Relaxed structures: Fm-3m InTe(100) on I4/mcm Mo5Si3(100)

5 cells of InTe(100) on 2 of Mo5Si3(100), with [031] along [010]; the film is strained by −0.1% and −1.7% in the plane and +0.8% along its normal. The learned potential PET-MAD placed the film on the substrate, for up to three pairs of terminations. DFT then relaxed up to 6 Å on each side of the interface, with the rest of the substrate held and the rest of the film rigid, and the same atoms of each slab alone.

The interface (20 In, 60 Mo, 36 Si and 20 Te atoms), relaxed in r2SCAN+rVV10:
136
Lattice="0 9.6335 0 -9.7839 0 0 0 0 38.4" pbc="T T F"
Si -7.349 1.567 6.597
Si -2.457 1.567 6.597
Si -4.891 8.067 6.593
Si 0.001 8.067 6.593
Mo -7.332 4.005 7.3
Mo -2.441 4.005 7.3
Mo -9.782 5.633 7.299
Mo -4.89 5.633 7.299
Mo -4.897 0.711 7.697
Mo -0.005 0.711 7.697
Mo -7.338 8.925 7.699
Mo -2.446 8.925 7.699
Si -9.777 3.202 8.072
Si -4.885 3.202 8.072
Si -7.337 6.435 8.075
Si -2.445 6.435 8.075
Mo -7.335 2.172 9.067
Mo -2.443 2.172 9.067
Mo -9.783 7.466 9.066
Mo -4.891 7.466 9.066
Si -8.562 0.003 9.801
Si -6.116 0.001 9.802
Si -3.67 0.003 9.801
Si -1.224 0.001 9.802
Mo -8.561 4.818 9.775
Mo -6.114 4.818 9.775
Mo -3.669 4.818 9.775
Mo -1.222 4.818 9.775
Mo -4.891 2.188 10.508
Mo 0.001 2.188 10.508
Mo -7.337 7.449 10.508
Mo -2.445 7.449 10.508
Si -7.338 3.203 11.405
Si -2.446 3.203 11.405
Si -4.892 6.433 11.405
Si 0 6.433 11.405
Mo -7.338 0.74 11.929
Mo -2.446 0.74 11.929
Mo -4.892 8.894 11.929
Mo 0 8.894 11.929
Mo -4.892 4.077 12.432
Mo 0 4.077 12.432
Mo -7.338 5.556 12.432
Mo -2.446 5.556 12.432
Si -4.892 1.611 12.978
Si 0 1.611 12.978
Si -7.338 8.022 12.978
Si -2.446 8.022 12.978
Mo -7.338 2.66 13.849
Mo -2.446 2.66 13.849
Mo -4.892 6.974 13.849
Mo 0 6.974 13.849
Mo -8.561 0 14.589
Mo -6.115 0 14.589
Mo -3.669 0 14.589
Mo -1.223 0 14.589
Si -8.561 4.817 14.589
Si -6.115 4.817 14.589
Si -3.669 4.817 14.589
Si -1.223 4.817 14.589
Mo -4.894 2.658 15.35
Mo 0 2.662 15.305
Mo -7.33 6.978 15.298
Mo -2.449 6.977 15.319
Si -7.35 1.602 16.21
Si -2.443 1.613 16.183
Si -9.779 8.03 16.192
Si -4.89 8.029 16.206
Mo -4.883 5.544 16.732
Mo -9.779 5.584 16.722
Mo -7.315 4.059 16.751
Mo -2.446 4.077 16.759
Mo -4.909 0.757 17.249
Mo -2.431 8.916 17.229
Mo 0 0.725 17.253
Mo -7.344 8.886 17.258
Si -0.016 3.234 17.717
Si -7.259 6.418 17.717
Si -2.44 6.436 17.774
Si -4.92 3.209 17.855
Mo -2.458 2.153 18.618
Mo -0.016 7.447 18.64
Mo -4.871 7.453 18.648
Mo -7.352 2.189 18.682
Mo -8.563 4.877 19.274
Mo -3.675 4.85 19.354
Mo -1.182 4.857 19.372
Si -8.591 9.6 19.442
Si -6.124 9.584 19.441
Si -3.674 9.632 19.431
Si -1.219 0.014 19.481
Mo -6.106 4.845 19.451
Mo -9.764 2.151 19.919
Mo -7.413 7.458 19.995
Mo -2.403 7.512 20.032
Mo -4.933 2.087 20.198
In -2.575 2.961 21.318
In -5.01 7.265 21.56
In -7.349 1.576 21.684
Te -2.056 5.724 22.041
Te -5.756 4.098 22.089
In -8.745 5.261 22.062
In -1.336 8.928 22.377
Te -4.259 0.423 22.482
Te -8.148 8.378 22.473
Te -0.35 2.107 22.686
Te -4.984 7.072 25.105
Te -8.882 5.155 25.232
In -5.97 4.199 25.389
In -2.092 6.054 25.402
In -7.873 8.046 25.449
Te -1.202 8.945 25.426
In -4.141 0.362 25.456
Te -7.049 1.36 25.542
In -0.174 2.265 25.649
Te -3.103 3.199 25.554
Te -4.085 0.339 28.566
Te -0.171 2.265 28.566
Te -6.041 4.192 28.566
Te -2.128 6.119 28.566
Te -7.998 8.046 28.566
In -7.02 1.302 28.761
In -3.106 3.229 28.761
In -8.976 5.156 28.761
In -5.063 7.083 28.761
In -1.149 9.009 28.761
In -4.086 0.337 31.581
In -0.173 2.264 31.581
In -6.043 4.191 31.581
In -2.13 6.117 31.581
In -8 8.044 31.581
Te -7.021 1.301 31.89
Te -3.108 3.228 31.89
Te -8.978 5.154 31.89
Te -5.065 7.081 31.89
Te -1.151 9.008 31.89

The strained slab of Fm-3m InTe(100) alone (20 In and 20 Te atoms), relaxed in r2SCAN+rVV10:
40
Lattice="0 9.6335 0 -9.7839 0 0 0 0 23.04" pbc="T T F"
Te -4.085 0.327 6.658
Te -0.171 2.254 6.659
Te -6.044 4.181 6.658
Te -2.13 6.108 6.658
Te -8 8.034 6.658
In -7.02 1.291 7.007
In -3.108 3.218 7.009
In -8.979 5.145 7.009
In -5.066 7.071 7.008
In -1.151 8.998 7.008
In -4.084 0.329 9.771
In -0.172 2.256 9.772
In -6.043 4.184 9.771
In -2.128 6.109 9.771
In -7.998 8.036 9.771
Te -7.02 1.293 9.98
Te -3.108 3.219 9.981
Te -8.978 5.146 9.981
Te -5.062 7.073 9.981
Te -1.149 8.999 9.98
Te -4.088 0.335 13.063
Te -0.174 2.261 13.063
Te -6.044 4.188 13.063
Te -2.131 6.115 13.063
Te -8.001 8.041 13.063
In -7.023 1.298 13.258
In -3.109 3.225 13.258
In -8.979 5.152 13.258
In -5.066 7.079 13.258
In -1.152 9.005 13.258
In -4.089 0.333 16.077
In -0.176 2.26 16.077
In -6.046 4.187 16.077
In -2.133 6.113 16.077
In -8.003 8.04 16.077
Te -7.024 1.297 16.387
Te -3.111 3.223 16.387
Te -8.981 5.15 16.387
Te -5.068 7.077 16.387
Te -1.154 9.004 16.387

The interface (20 In, 60 Mo, 36 Si and 20 Te atoms), relaxed in r2SCAN+rVV10:
136
Lattice="0 9.6335 0 -9.7839 0 0 0 0 40.32" pbc="T T F"
Mo -7.338 4.135 7.173
Mo -2.446 4.135 7.173
Mo -4.892 5.502 7.173
Mo 0 5.502 7.173
Si -9.778 3.092 7.806
Si -4.886 3.092 7.806
Si -7.332 6.548 7.803
Si -2.44 6.548 7.803
Mo -7.335 2.23 8.82
Mo -2.443 2.23 8.82
Mo -9.78 7.41 8.819
Mo -4.888 7.41 8.819
Si -8.562 0.003 9.276
Si -6.117 0.002 9.281
Si -3.67 0.003 9.276
Si -1.225 0.002 9.281
Mo -8.56 4.82 9.525
Mo -6.114 4.819 9.525
Mo -3.668 4.82 9.525
Mo -1.222 4.819 9.525
Mo -4.893 2.15 10.196
Mo -0.001 2.15 10.196
Mo -7.337 7.492 10.195
Mo -2.445 7.492 10.195
Si -7.336 3.187 11.145
Si -2.445 3.187 11.145
Si -9.782 6.451 11.145
Si -4.89 6.451 11.145
Mo -7.34 0.682 11.59
Mo -2.448 0.682 11.59
Mo -9.781 8.952 11.587
Mo -4.889 8.952 11.587
Mo -4.892 4.063 12.152
Mo 0 4.063 12.152
Mo -7.336 5.572 12.152
Mo -2.444 5.572 12.152
Si -4.892 1.611 12.681
Si 0 1.611 12.681
Si -7.338 8.022 12.681
Si -2.446 8.022 12.681
Mo -7.338 2.66 13.552
Mo -2.446 2.66 13.552
Mo -4.892 6.974 13.552
Mo 0 6.974 13.552
Mo -8.561 0 14.292
Mo -6.115 0 14.292
Mo -3.669 0 14.292
Mo -1.223 0 14.292
Si -8.561 4.817 14.292
Si -6.115 4.817 14.292
Si -3.669 4.817 14.292
Si -1.223 4.817 14.292
Mo -4.892 2.66 15.032
Mo 0 2.66 15.032
Mo -7.338 6.974 15.032
Mo -2.446 6.974 15.032
Si -7.343 1.608 15.88
Si -2.439 1.608 15.909
Si -4.886 8.025 15.883
Si -0.007 8.026 15.908
Mo -7.341 4.053 16.444
Mo -2.446 4.061 16.45
Mo -4.89 5.58 16.444
Mo 0 5.574 16.448
Mo -4.875 0.71 16.938
Mo -7.354 8.925 16.937
Mo -0.015 0.723 16.97
Mo -2.431 8.912 16.972
Si -4.878 3.185 17.466
Si -0.017 3.218 17.483
Si -7.35 6.45 17.467
Si -2.434 6.417 17.485
Mo -7.353 2.132 18.328
Mo -4.878 7.5 18.333
Mo -2.426 2.164 18.402
Mo -0.021 7.471 18.398
Mo -6.117 4.816 19.008
Mo -8.574 4.841 19.087
Mo -3.658 4.793 19.093
Si -6.114 0.003 19.154
Si -3.664 0.024 19.223
Mo -1.223 4.818 19.161
Si -8.568 9.609 19.22
Si -1.224 0 19.274
Mo -9.757 2.16 19.815
Mo -4.938 2.181 19.773
Mo -7.291 7.456 19.777
Mo -2.472 7.475 19.82
Si -7.298 3.143 20.642
Si -4.94 6.478 20.65
Si -2.505 3.076 20.807
Si -9.717 6.565 20.801
Mo -9.741 4.084 21.581
Mo -5.006 4.068 21.583
Mo -7.242 5.543 21.581
Mo -2.484 5.559 21.579
In -6.127 9.55 21.918
Te -9.068 1.358 22.424
Te -3.16 8.278 22.441
In -2.217 1.807 23.415
In -0.182 7.853 23.397
Te -5.262 2.223 23.745
In -7.76 3.916 23.793
In -4.417 5.633 23.823
Te -6.947 7.297 23.811
Te -1.189 4.865 23.92
In -8.941 0.695 25.854
In -3.262 8.719 25.908
In -5.007 2.736 26.694
Te -8.049 3.764 26.658
Te -4.171 5.686 26.696
In -7.215 6.704 26.728
Te -2.138 1.853 26.91
In -1.217 4.717 26.876
Te -0.284 7.591 26.98
Te -6.1 9.54 27.022
Te -9.036 0.871 29.867
Te -5.122 2.797 29.867
Te -1.208 4.724 29.867
Te -7.079 6.651 29.867
Te -3.165 8.578 29.867
In -2.187 1.834 30.062
In -8.057 3.761 30.062
In -4.143 5.688 30.062
In -0.23 7.615 30.062
In -6.1 9.541 30.062
In -9.037 0.869 32.881
In -5.124 2.796 32.881
In -1.21 4.723 32.881
In -7.08 6.649 32.881
In -3.167 8.576 32.881
Te -2.188 1.833 33.19
Te -8.059 3.759 33.19
Te -4.145 5.686 33.19
Te -0.232 7.613 33.19
Te -6.102 9.54 33.19

The interface (20 In, 60 Mo, 36 Si and 20 Te atoms), relaxed in r2SCAN+rVV10:
136
Lattice="0 9.6335 0 -9.7839 0 0 0 0 38.4" pbc="T T F"
Mo -7.321 2.57 6.675
Mo -2.429 2.57 6.675
Mo -9.765 7.062 6.677
Mo -4.873 7.062 6.677
Si -8.557 4.809 6.947
Si -6.11 4.82 6.949
Si -3.665 4.809 6.947
Si -1.218 4.82 6.949
Mo -8.559 0.005 7.302
Mo -3.667 0.005 7.302
Mo -6.115 9.629 7.3
Mo -1.223 9.629 7.3
Mo -9.779 2.651 7.834
Mo -4.887 2.651 7.834
Mo -7.338 6.98 7.834
Mo -2.446 6.98 7.834
Si -7.335 1.615 8.868
Si -2.443 1.615 8.868
Si -4.894 8.021 8.867
Si -0.002 8.021 8.867
Mo -7.333 4.139 9.231
Mo -2.441 4.139 9.231
Mo -9.78 5.494 9.23
Mo -4.888 5.494 9.23
Mo -9.782 0.751 9.832
Mo -4.89 0.751 9.832
Mo -7.339 8.885 9.834
Mo -2.447 8.885 9.834
Si -9.781 3.202 10.322
Si -4.889 3.202 10.322
Si -7.337 6.433 10.32
Si -2.445 6.433 10.32
Mo -7.337 2.168 11.252
Mo -2.445 2.168 11.252
Mo -4.892 7.466 11.253
Mo 0 7.466 11.253
Si -8.561 0 11.959
Si -6.115 0 11.959
Si -3.669 0 11.959
Si -1.223 0 11.959
Mo -8.561 4.817 11.959
Mo -6.115 4.817 11.959
Mo -3.669 4.817 11.959
Mo -1.223 4.817 11.959
Mo -4.892 2.157 12.699
Mo 0 2.157 12.699
Mo -7.338 7.477 12.699
Mo -2.446 7.477 12.699
Si -7.338 3.205 13.57
Si -2.446 3.205 13.57
Si -4.892 6.428 13.57
Si 0 6.428 13.57
Mo -7.338 0.74 14.116
Mo -2.446 0.74 14.116
Mo -4.892 8.894 14.116
Mo 0 8.894 14.116
Mo -4.892 4.077 14.619
Mo 0 4.077 14.619
Mo -7.338 5.556 14.619
Mo -2.446 5.556 14.619
Si -2.439 8.037 15.14
Si -9.78 1.611 15.159
Si -4.899 1.603 15.157
Si -7.34 8.025 15.168
Mo -2.451 2.667 16.024
Mo -4.894 6.976 16.035
Mo -7.344 2.652 16.06
Mo -9.764 6.984 16.055
Mo -8.558 0.004 16.783
Mo -1.226 0.01 16.765
Si -8.558 4.823 16.783
Si -6.11 4.81 16.792
Si -3.669 4.818 16.765
Si -1.22 4.828 16.762
Mo -6.108 9.621 16.782
Mo -3.67 9.626 16.778
Mo -2.441 7.016 17.416
Mo -4.894 2.62 17.465
Mo -0.007 2.652 17.455
Mo -7.313 6.98 17.483
Si -2.463 1.615 18.427
Si -7.344 1.587 18.475
Si -4.879 8.005 18.468
Si -9.78 8.062 18.46
Mo -2.426 4.075 18.821
Mo -7.373 4.036 18.907
Mo -4.824 5.54 18.895
Mo -0.006 5.633 18.894
Mo -4.899 0.752 19.344
Mo -0.037 0.778 19.38
Mo -7.325 8.872 19.405
Mo -2.436 8.884 19.362
Si -2.4 6.374 19.803
Si -5.088 3.286 19.863
Si -0.015 3.302 19.896
Si -7.284 6.345 19.92
In -1.88 1.201 21.568
In -9.694 6.688 21.713
In -5.653 8.542 21.723
In -7.654 3.038 21.841
Te -8.648 9.63 21.799
In -3.946 5.029 21.994
Te -4.736 1.859 22.159
Te -2.765 7.949 22.198
Te -1.036 3.886 22.494
Te -6.86 5.89 22.623
In -8.756 0.051 25.153
In -4.793 2.001 25.323
Te -3.864 4.908 25.325
In -2.913 7.805 25.333
Te -5.827 8.758 25.254
Te -1.877 1.033 25.361
Te -7.737 2.946 25.353
In -0.889 3.894 25.381
Te -0.003 6.779 25.416
In -6.825 5.862 25.474
Te -8.764 0.068 28.412
Te -4.85 1.995 28.412
Te -0.936 3.922 28.412
Te -6.807 5.848 28.412
Te -2.893 7.775 28.412
In -1.915 1.032 28.607
In -7.785 2.959 28.607
In -3.872 4.886 28.607
In -9.742 6.812 28.607
In -5.828 8.739 28.607
In -8.765 0.067 31.427
In -4.852 1.994 31.427
In -0.938 3.921 31.427
In -6.809 5.847 31.427
In -2.895 7.774 31.427
Te -1.917 1.03 31.736
Te -7.787 2.957 31.736
Te -3.873 4.884 31.736
Te -9.744 6.811 31.736
Te -5.83 8.737 31.736
